Relaxed structures from a DFT study of the aqueous cleavage of the Si-O bond of Si(OSiH3)F2-OSiH3 (a cluster model of SiO2) by water (helped by HF); 3 further explicit waters

They can include metastable forms and fragments. Learned potentials proposed many of the starting structures.

The reactants' complex (3 F, 15 H, 6 O and 3 Si atoms, singlet), relaxed in B3LYP-D4 in a continuum of water:
27
pbc="F F F"
F 3.099 0.979 1.277
Si 1.846 0.381 0.483
F 0.893 -0.147 1.647
O 2.383 -0.812 -0.423
Si 2.206 -2.082 -1.474
O 1.157 1.599 -0.296
Si 0.522 2.077 -1.761
O -2.255 0.732 0.837
F -2.618 -0.942 2.496
O -0.76 2.773 1.843
O -1.113 -2.772 1.084
O -0.691 -0.799 -0.766
H 1.596 -1.61 -2.734
H 1.379 -3.136 -0.849
H 3.569 -2.596 -1.734
H -0.943 2.201 -1.627
H 0.879 1.088 -2.799
H 1.117 3.394 -2.076
H -1.718 1.487 1.191
H -1.681 0.27 0.17
H -2.464 -0.175 1.789
H 0.026 2.846 1.278
H -1.183 3.644 1.794
H -1.642 -3.539 0.818
H -1.701 -2.244 1.666
H -1.063 -1.022 -1.632
H -0.838 -1.598 -0.202

The products' complex (3 F, 15 H, 6 O and 3 Si atoms, singlet), relaxed in B3LYP-D4 in a continuum of water:
27
pbc="F F F"
F -1.668 3.237 -0.676
Si -1.563 1.74 -0.127
F -3.051 1.156 -0.331
O -0.583 0.873 -1.038
Si 0.206 0.482 -2.439
O 2.06 0.085 1.146
Si 2.696 1.573 0.799
O -0.757 -2.141 0.998
F -0.183 -0.241 2.439
O 1.417 -2.09 -0.364
O -1.192 1.802 1.421
O -2.822 -1.762 -0.54
H 1.659 0.477 -2.173
H -0.252 -0.854 -2.875
H -0.119 1.497 -3.468
H 3.883 1.325 -0.051
H 1.729 2.431 0.071
H 3.103 2.274 2.043
H 1.24 0.006 1.707
H 0.076 -2.199 0.401
H -1.567 -1.955 0.414
H -0.805 0.984 1.884
H 1.812 -1.314 0.105
H 2.008 -2.836 -0.182
H -3.554 -2.351 -0.297
H -3.192 -0.864 -0.501
H -0.582 -1.336 1.634

An intermediate (3 F, 15 H, 6 O and 3 Si atoms, singlet), relaxed in B3LYP-D4 in a continuum of water:
27
pbc="F F F"
F -2.56 1.388 0.791
Si -1.021 1.163 0.279
F -1.22 -0.504 0.54
O -0.708 0.89 -1.337
Si -0.542 1.943 -2.614
O 0.242 1.194 1.368
Si 1.159 2.458 1.942
O -1.669 -3.179 0.726
F -0.901 2.861 0.047
O 0.69 -1.454 -1.937
O 0.841 -2.935 0.144
O 1.394 -1.269 1.996
H -0.368 1.092 -3.814
H 0.652 2.803 -2.449
H -1.756 2.776 -2.774
H 0.319 3.44 2.664
H 1.899 3.124 0.846
H 2.126 1.85 2.885
H -1.796 -2.211 0.657
H -2.232 -3.565 0.036
H 1.124 -2.279 0.89
H 0.125 -0.68 -1.706
H 0.8 -2.373 -0.72
H 0.243 -1.889 -2.679
H -0.129 -3.169 0.354
H 0.953 -0.416 1.769
H 2.335 -1.059 2.094

An intermediate (3 F, 15 H, 6 O and 3 Si atoms, singlet), relaxed in B3LYP-D4 in a continuum of water:
27
pbc="F F F"
F -0.517 -0.594 0.124
Si 1.049 -0.699 -0.576
F 2.558 -0.767 -1.373
O 1.239 -2.248 -0.025
Si 0.36 -3.263 0.93
O 1.554 0.582 0.374
Si 3.073 1.199 0.646
O 0.305 -0.367 -2.068
F -1.742 0.805 -2.524
O -2.569 1.849 -0.272
O -0.453 2.407 0.993
O -3.091 -0.338 0.946
H -0.943 -3.597 0.304
H 1.154 -4.505 1.086
H 0.122 -2.668 2.268
H 2.916 2.2 1.727
H 3.607 1.87 -0.562
H 4.002 0.134 1.088
H -0.875 0.289 -2.32
H 0.912 -0.311 -2.824
H -0.058 3.261 0.757
H -2.901 1.008 0.22
H -2.289 1.527 -1.174
H 0.236 1.73 0.79
H -1.692 2.127 0.225
H -3.742 -0.917 0.517
H -2.216 -0.714 0.722

An intermediate (3 F, 15 H, 6 O and 3 Si atoms, singlet), relaxed in B3LYP-D4 in a continuum of water:
27
pbc="F F F"
F 0.448 2.618 -1.502
Si 0.394 0.94 -1.279
F 0.007 0.73 -2.846
O -0.871 1.018 -0.213
Si -1.925 2.251 0.17
O 1.933 0.85 -0.724
Si 3.111 1.907 -0.25
O 1.54 -2.019 0.937
F -1.894 -2.173 -1.494
O -2.678 -2.363 0.74
O -0.841 -0.884 1.914
O 0.378 -0.929 -1.184
H -1.222 3.338 0.889
H -2.946 1.648 1.055
H -2.566 2.778 -1.055
H 4.215 1.094 0.309
H 2.595 2.828 0.791
H 3.608 2.69 -1.407
H 1.695 -2.976 0.895
H 2.4 -1.626 1.161
H -2.265 -2.29 -0.502
H -1.995 -1.851 1.277
H -2.647 -3.281 1.055
H -0.832 -0.193 1.219
H 0.009 -1.352 1.771
H -0.489 -1.398 -1.329
H 0.838 -1.353 -0.401

An intermediate (3 F, 15 H, 6 O and 3 Si atoms, singlet), relaxed in B3LYP-D4 in a continuum of water:
27
pbc="F F F"
F 1.922 -0.26 -0.938
Si 1.115 0.61 0.174
F 2.058 1.962 -0.103
O 1.526 0.468 1.758
Si 2.451 1.258 2.878
O 0.125 -1.026 0.508
Si -0.139 -1.711 2.036
O -1.245 -1.909 -1.481
F -0.474 -0.579 -3.705
O -0.353 1.727 -3.013
O -2.666 0.13 -0.174
O -0.266 1.345 -0.329
H 1.996 2.66 3.028
H 3.877 1.233 2.475
H 2.277 0.533 4.156
H -0.776 -0.728 2.932
H -1.068 -2.832 1.767
H 1.127 -2.224 2.593
H -0.438 0.41 -3.426
H -0.95 -1.522 -2.337
H -2.451 -0.67 -0.696
H -1.147 2.225 -3.267
H -0.345 1.712 -2.02
H -3.333 0.604 -0.694
H -0.367 -1.435 -0.288
H -1.143 0.888 -0.218
H -1.312 -2.867 -1.615

An intermediate (3 F, 15 H, 6 O and 3 Si atoms, singlet), relaxed in B3LYP-D4 in a continuum of water:
27
pbc="F F F"
F -1.551 0.509 -1.35
Si 0.04 0.233 -1.081
F 0.261 -0.255 -2.67
O -0.249 0.825 0.668
Si 0.552 2.121 1.405
O 1.1 1.486 -1.195
Si 2.132 2.14 -2.31
O 0.405 -2.103 2.06
F 1.113 -3.262 -1.811
O -1.837 -0.503 2.003
O -3.542 -1.116 -0.01
O 0.449 -1.27 -0.518
H -0.01 2.142 2.775
H 2.004 1.87 1.463
H 0.24 3.389 0.718
H 2.807 3.276 -1.644
H 1.378 2.625 -3.489
H 3.136 1.136 -2.734
H 1.077 -1.745 2.662
H 0.493 -3.068 2.124
H -0.978 0.281 1.261
H -2.51 -0.826 1.347
H -1.237 -1.261 2.181
H -3.029 -0.648 -0.692
H -3.548 -2.042 -0.296
H 0.844 -2.45 -1.317
H 0.461 -1.485 0.449
